Relaxed point defects in Ba5Si8O21 (C2/c)

Each is one defect in a periodic cell, named by the atoms that it adds and removes. Nearby atoms may have rearranged, and its site needn't be the most stable one. Unless it was free, the lattice is the bulk crystal's, which may come from another functional.

K in place of one Ba atom (Ba19KO84Si32, charge +3), loosely relaxed in r2SCAN:
136
Lattice="0 -9.4117 0 -1.9562 0 13.7809 -16.4512 -2.3529 -0.018" pbc="T T T"
Ba -0.017 -0.015 0.001
Ba -0.116 -4.699 0.084
Ba -3.78 -7.12 0.723
O -11.241 -1.882 0.738
O -15.095 -4.782 0.79
Ba -3.808 -2.364 0.752
O -14.975 -9.469 0.874
O -8.803 -6.916 0.992
O -8.641 -2.499 0.993
Si -10.345 -7.263 1.224
O -10.279 -8.899 1.548
Ba -7.352 -9.492 1.558
O -2.608 -9.368 1.57
Ba -7.261 -4.875 1.577
O -2.559 -4.654 1.584
Si -10.052 -2.677 1.649
Si -11.279 -10.089 1.918
O -12.785 -4.783 2.017
O -10.303 -4.187 2.126
O -12.706 -9.493 2.238
Si -14.394 -5.113 2.168
Si -14.342 -9.792 2.287
O -5.903 -7.104 2.445
O -5.94 -2.29 2.447
O -14.46 -6.676 2.615
O -10.915 -6.617 2.645
O -14.391 -11.362 2.718
Si -11.462 -5.09 2.91
O -16.853 -2.576 2.858
O -10.422 -1.645 2.947
Si -2.059 -5.07 3.032
O -0.431 -5.009 3.042
Si -2.025 -0.357 2.986
O -2.515 -6.618 3.325
O -2.406 -1.917 3.325
O -14.966 -4.323 3.475
O -14.901 -8.997 3.593
Si -15.404 -7.443 3.72
Si -15.451 -2.766 3.66
Si -5.961 -7.47 3.984
Si -5.97 -2.68 3.981
O -6.597 -8.975 4.134
O -6.447 -4.246 4.13
O -2.495 -8.979 4.338
O -2.602 -4.257 4.342
O -11.543 -4.794 4.458
Si -2.927 -7.436 4.679
Si -2.925 -2.686 4.676
O -4.56 -7.394 4.799
O -4.554 -2.498 4.768
O -7.015 -6.602 4.904
O -7.093 -1.929 4.923
Ba -9.815 -7.087 5.211
O -15.355 -6.921 5.216
O -15.448 -2.477 5.211
Ba -9.981 -2.638 5.371
Si -7.183 -9.773 5.459
Si -7.017 -5.037 5.461
O -8.749 -9.47 5.699
O -8.587 -4.78 5.738
Ba -13.928 -4.644 6.01
K -14.056 -9.79 6.132
O -2.334 -7.001 6.077
O -2.325 -2.293 6.087
O -12.321 -7.663 6.33
O -6.311 -9.523 6.776
O -6.153 -4.801 6.78
Ba -1.048 -4.721 6.949
Ba -1.056 -9.4 6.976
O -12.154 -2.369 6.955
O -12.242 -6.528 7.1
Ba -4.732 -7.055 7.641
Ba -4.733 -2.295 7.616
O -16.069 -4.704 7.723
O -16.255 -9.382 7.805
O -9.79 -7.111 7.931
O -9.751 -2.448 8.039
Si -11.305 -2.103 8.285
O -3.391 -9.467 8.499
Ba -8.367 -9.357 8.474
Si -11.216 -6.728 8.471
O -3.549 -4.747 8.484
Ba -8.244 -4.599 8.498
O -11.285 -9.971 8.885
O -13.84 -9.448 8.889
O -13.747 -4.67 8.932
Si -15.424 -9.088 9.11
Si -15.361 -4.361 9.091
O -11.208 -5.258 9.157
O -6.899 -7.119 9.323
O -6.885 -2.371 9.314
O -11.992 -7.642 9.545
O -15.502 -2.788 9.505
O -15.417 -7.527 9.608
O -11.924 -2.862 9.617
Si -12.472 -9.216 9.729
O -1.413 -4.468 9.944
Si -12.438 -4.386 9.859
Si -3.038 -4.347 9.928
Si -3.027 -9.09 9.995
O -3.395 -7.506 10.233
O -3.444 -2.788 10.24
O -17.903 -11.666 10.323
O -15.892 -5.137 10.434
O -15.961 -9.864 10.461
Si -16.401 -6.687 10.603
Si -16.339 -11.446 10.696
Si -6.93 -6.748 10.863
Si -6.965 -2.039 10.863
O -7.457 -9.897 11.032
O -7.438 -5.193 11.015
O -3.597 -5.148 11.243
O -3.826 -0.438 11.205
O -12.572 -9.515 11.285
O -12.591 -4.652 11.41
Si -3.899 -6.724 11.578
Si -3.984 -2.022 11.582
O -5.527 -6.909 11.677
O -8.121 -2.845 11.712
O -5.598 -2.298 11.709
O -8.045 -7.537 11.779
Ba -10.994 -6.932 12.091
Ba -10.924 -2.225 12.102
O -16.3 -7.039 12.151
O -16.001 -2.393 12.207
Si -8.085 -9.097 12.336
Si -8.085 -4.397 12.31
O -9.642 -9.404 12.585
O -9.628 -4.737 12.58
Ba -14.86 -9.141 12.842
O -3.267 -7.117 12.978
Ba -14.803 -4.754 12.96
O -3.308 -2.367 12.972
O -7.209 -4.579 13.634
O -7.233 -9.322 13.669
O -13.254 -6.997 13.75

K in place of one Ba atom (Ba19KO84Si32, charge +2, atomic moments summing to 0.8 μB), loosely relaxed in r2SCAN:
136
Lattice="0 -9.4117 0 -1.9562 0 13.7809 -16.4512 -2.3529 -0.018" pbc="T T T"
Ba -0.04 -9.415 0.054
Ba -0.123 -4.703 0.11
Ba -3.8 -7.097 0.71
Ba -3.819 -2.376 0.733
O -15.085 -4.782 0.801
O -11.325 -1.935 0.781
O -14.941 -9.425 0.898
O -8.692 -2.521 0.937
O -8.824 -6.931 0.995
Si -10.375 -7.257 1.188
O -10.358 -8.914 1.422
Ba -7.366 -9.503 1.535
Ba -7.255 -4.882 1.53
O -2.632 -9.357 1.585
O -2.558 -4.645 1.593
Si -10.077 -2.691 1.649
Si -11.308 -10.097 1.915
O -12.779 -4.785 2.018
Si -14.388 -5.113 2.18
O -10.304 -4.184 2.193
Si -14.354 -9.769 2.326
O -12.707 -9.516 2.334
O -5.925 -7.106 2.443
O -5.959 -2.304 2.438
O -14.463 -6.671 2.638
O -10.933 -6.648 2.633
O -14.448 -11.345 2.724
Si -11.472 -5.122 2.926
O -10.382 -1.609 2.925
O -0.436 -0.273 2.891
Si -2.065 -5.059 3.039
Si -2.063 -0.361 2.998
O -0.438 -4.988 3.063
O -2.516 -6.611 3.33
O -2.472 -1.911 3.333
O -14.947 -4.312 3.484
O -14.921 -8.978 3.629
Si -15.481 -2.773 3.671
Si -15.416 -7.415 3.761
Si -5.979 -7.478 3.98
Si -6.002 -2.694 3.97
O -6.619 -8.98 4.125
O -6.49 -4.259 4.112
O -2.508 -8.969 4.349
O -2.625 -4.256 4.349
O -11.579 -4.87 4.48
Si -2.941 -7.424 4.682
Si -2.965 -2.689 4.687
O -4.577 -7.394 4.792
O -4.596 -2.521 4.781
O -7.032 -6.612 4.907
O -7.134 -1.939 4.897
Ba -9.789 -7.103 5.201
O -15.354 -6.885 5.245
O -15.484 -2.478 5.22
Ba -9.998 -2.652 5.379
Si -7.209 -9.786 5.452
Si -7.039 -5.04 5.46
O -8.777 -9.481 5.679
O -8.609 -4.797 5.74
Ba -13.941 -4.611 6.039
K -14.077 -9.815 6.135
O -2.356 -6.983 6.08
O -2.358 -2.29 6.091
O -12.288 -7.752 6.417
O -6.33 -9.549 6.764
O -6.16 -4.804 6.765
Ba -1.051 -4.709 6.941
O -12.184 -2.383 6.933
Ba -1.09 -9.391 6.972
O -12.36 -6.646 7.176
Ba -4.76 -7.057 7.645
Ba -4.771 -2.315 7.63
O -16.256 -9.376 7.8
O -16.075 -4.603 7.753
O -9.808 -7.125 7.878
O -9.751 -2.466 8.022
Si -11.31 -2.131 8.246
O -3.502 -9.469 8.517
Ba -8.391 -9.399 8.468
Si -11.201 -6.761 8.493
O -3.59 -4.766 8.505
Ba -8.239 -4.576 8.501
O -13.819 -9.394 8.845
O -11.291 -10.002 8.881
O -13.733 -4.745 8.925
Si -15.406 -9.066 9.085
Si -15.325 -4.343 9.116
O -11.2 -5.287 9.154
O -6.926 -7.122 9.317
O -6.865 -2.372 9.343
O -11.931 -7.678 9.591
O -15.415 -7.504 9.59
O -11.919 -2.897 9.589
O -15.307 -2.795 9.632
Si -12.468 -9.247 9.732
O -1.417 -4.473 9.904
Si -12.435 -4.41 9.855
Si -3.045 -4.363 9.931
O -17.783 -11.631 9.959
Si -2.953 -9.084 9.952
O -3.301 -7.51 10.259
O -3.428 -2.801 10.256
O -15.907 -5.13 10.432
O -15.898 -9.844 10.456
Si -16.32 -11.421 10.647
Si -16.415 -6.683 10.584
Si -6.914 -6.747 10.855
Si -6.926 -1.995 10.879
O -7.489 -9.874 11.023
O -7.375 -5.178 11.013
O -12.609 -9.569 11.276
O -3.563 -5.163 11.264
O -3.53 -0.444 11.275
O -12.605 -4.66 11.406
O -5.493 -6.953 11.636
Si -3.866 -6.741 11.588
Si -3.897 -2.007 11.605
O -5.528 -2.124 11.705
O -8.03 -7.507 11.796
O -8.02 -2.827 11.781
Ba -10.865 -2.229 12.046
O -16.325 -7.04 12.132
Ba -10.962 -6.892 12.099
O -16.195 -2.369 12.19
Si -8.096 -9.075 12.343
Si -8.038 -4.404 12.321
O -9.597 -4.716 12.528
O -9.661 -9.369 12.573
Ba -14.846 -9.109 12.844
Ba -14.831 -4.703 12.943
O -3.267 -7.123 13.004
O -3.285 -2.413 13.006
O -7.173 -4.621 13.647
O -7.241 -9.313 13.67
O -13.283 -6.933 13.729
